Relaxed point defects in Si2Pd13Ca2Mg (R3m)

Each is one defect in a periodic cell, named by the atoms that it adds and removes. Nearby atoms may have rearranged, and its site needn't be the most stable one. Unless it was free, the lattice is the bulk crystal's, which may come from another functional.

One interstitial H atom (Ca6HMg3Pd39Si6), relaxed in r2SCAN with the lattice free:
55
Lattice="8.8367 5.2776 0.1339 -8.8442 5.2909 0.1346 0.0021 -3.2692 9.5073" pbc="T T T"
Si -0.006 10.251 0.809
Ca -0.005 3.875 1.103
Pd 3.057 3.511 1.264
Pd 1.502 1.242 1.391
Pd -1.484 1.259 1.413
Pd -3.076 3.498 1.365
Pd -4.546 6.202 1.374
Pd 4.564 6.212 1.366
Ca -5.99 3.614 1.504
Ca 6.004 3.622 1.513
Pd -0.002 7.976 1.546
Pd 1.941 6.018 2.146
Pd -1.929 6.012 2.16
Pd 0.017 -0.469 2.985
H 3.341 2.901 3.012
Pd -1.518 3.029 3.6
Pd 1.521 3.015 3.581
Pd 4.708 1.927 3.731
Pd -4.641 1.964 3.699
Pd 3.791 4.587 3.715
Pd -2.406 0.491 3.828
Pd 2.459 0.465 3.802
Pd -3.722 4.568 3.756
Pd 0.01 5.504 3.852
Pd -1.344 7.832 4.076
Pd 1.37 7.832 4.062
Si -5.647 3.739 4.769
Si 5.699 3.747 4.788
Si -0.004 3.654 5.248
Pd 0.033 1.395 5.413
Mg -3.001 2.402 5.947
Pd 1.82 4.874 5.92
Pd -1.31 -0.879 6.007
Pd 1.367 -0.887 5.993
Mg 2.978 2.333 5.986
Pd -1.792 4.902 5.961
Pd -5.912 1.983 6.265
Pd 5.927 1.998 6.29
Pd -4.601 5.167 6.27
Pd 4.644 5.183 6.258
Mg 0.014 7.164 6.394
Pd -1.414 1.108 7.897
Pd 1.415 1.049 7.951
Pd 3.042 4.059 8.243
Ca 0.012 3.718 8.301
Pd -3.014 4.021 8.292
Pd 0.018 -1.61 8.393
Pd -4.46 1.228 8.465
Pd 4.471 1.216 8.467
Ca -5.928 3.812 8.505
Ca 5.96 3.843 8.529
Pd -1.472 6.347 8.584
Pd 1.476 6.346 8.584
Si 2.661 2.224 9.546
Si -2.645 2.15 9.582
